Relaxed surfaces of La3B2N4 (Immm)

Miller indices refer to the conventional cell with roughly a = 3.6 Å, b = 6.4 Å, c = 11.0 Å. A slab's termination, or an adsorbate's site, needn't be the most stable one. Unless it was free, the lattice is the bulk crystal's, which may come from another functional.

A (001) slab (4 B, 6 La and 8 N atoms), relaxed in RPBE:
18
Lattice="3.6713 0 0 0 6.4627 0 0 0 25.6195" pbc="T T F"
La 1.836 0 8.063
N 0 1.559 8.747
N 0 4.904 8.747
La 1.836 3.231 9.863
B 0 0.921 10.099
B 0 5.542 10.099
N 0 1.667 11.361
N 0 4.796 11.361
La 1.836 0 12.271
La 0 3.231 13.349
N 1.836 1.564 14.258
N 1.836 4.898 14.258
B 1.836 2.31 15.52
B 1.836 4.152 15.52
La 0 0 15.757
N 1.836 1.672 16.873
N 1.836 4.791 16.873
La 0 3.231 17.557

A (001) slab with O added as an adsorbate (8 B, 12 La, 16 N and 1 O atoms), relaxed in RPBE with the first 18 atoms held:
37
Lattice="-7.3425 0 0 -3.6713 -6.4627 0 0 0 25.6195" pbc="T T F"
La -5.507 0 6.813
La -1.836 0 6.813
N -7.343 -4.904 7.497
N -3.671 -4.904 7.497
N -7.343 -1.559 7.497
N -3.671 -1.559 7.497
La -5.507 -3.231 8.613
La -1.836 -3.231 8.613
B -7.343 -5.542 8.849
B -3.671 -5.542 8.849
B -7.343 -0.921 8.849
B -3.671 -0.921 8.849
N -7.343 -4.796 10.111
N -3.671 -4.796 10.111
N -7.343 -1.667 10.111
N -3.671 -1.667 10.111
La -5.507 0 11.021
La -1.836 0 11.021
La -7.366 -3.231 12.067
La -3.713 -3.231 12.093
N -9.231 -4.869 12.943
N -1.889 -1.593 12.943
N -5.572 -4.829 13.069
N -5.573 -1.634 13.069
B -9.019 -4.176 14.205
B -1.676 -2.286 14.205
B -5.287 -4.23 14.365
B -5.287 -2.232 14.365
La -6.938 -6.426 14.638
La -6.938 -0.036 14.638
N -9.067 -4.771 15.529
N -1.724 -1.691 15.529
N -5.414 -4.817 15.677
N -5.413 -1.645 15.676
La -3.498 -3.231 16.627
La -7.495 -3.231 16.726
O -1.84 -3.231 18.075

A (001) slab (8 B, 12 La and 16 N atoms), relaxed in RPBE with the first 18 atoms held:
36
Lattice="-7.3425 0 0 -3.6713 -6.4627 0 0 0 25.6195" pbc="T T F"
La -5.507 0 6.813
La -1.836 0 6.813
N -7.343 -4.904 7.497
N -3.671 -4.904 7.497
N -7.343 -1.559 7.497
N -3.671 -1.559 7.497
La -5.507 -3.231 8.613
La -1.836 -3.231 8.613
B -7.343 -5.542 8.849
B -3.671 -5.542 8.849
B -7.343 -0.921 8.849
B -3.671 -0.921 8.849
N -7.343 -4.796 10.111
N -3.671 -4.796 10.111
N -7.343 -1.667 10.111
N -3.671 -1.667 10.111
La -5.507 0 11.021
La -1.836 0 11.021
La -7.342 -3.231 12.1
La -3.672 -3.231 12.1
N -9.179 -4.901 13.01
N -5.507 -4.902 13.01
N -5.507 -1.561 13.01
N -1.836 -1.562 13.01
B -9.178 -4.153 14.27
B -5.506 -4.153 14.27
B -5.506 -2.31 14.27
B -1.836 -2.309 14.27
La -7.34 0 14.502
La -3.669 0 14.502
N -9.179 -4.789 15.624
N -5.507 -4.789 15.624
N -5.507 -1.673 15.624
N -1.836 -1.674 15.624
La -7.343 -3.231 16.305
La -3.672 -3.231 16.306
